Relaxed structures from a DFT study of gaseous H2S; name: hydrogen sulfide

They can include metastable forms and fragments. An ion may have rearranged or come apart. Learned potentials proposed many of the starting structures.

The neutral form of SH2 (2 H and 1 S atoms, singlet), relaxed in ωB97X-D3(BJ):
3
pbc="F F F"
S 0.359 0.417 0.276
H -0.958 0.336 0.05
H 0.599 -0.754 -0.326

The cation of SH2 (2 H and 1 S atoms, charge +1, doublet), relaxed in ωB97X-D3(BJ):
3
pbc="F F F"
S 0.357 0.438 0.259
H -0.979 0.337 0.034
H 0.623 -0.774 -0.294
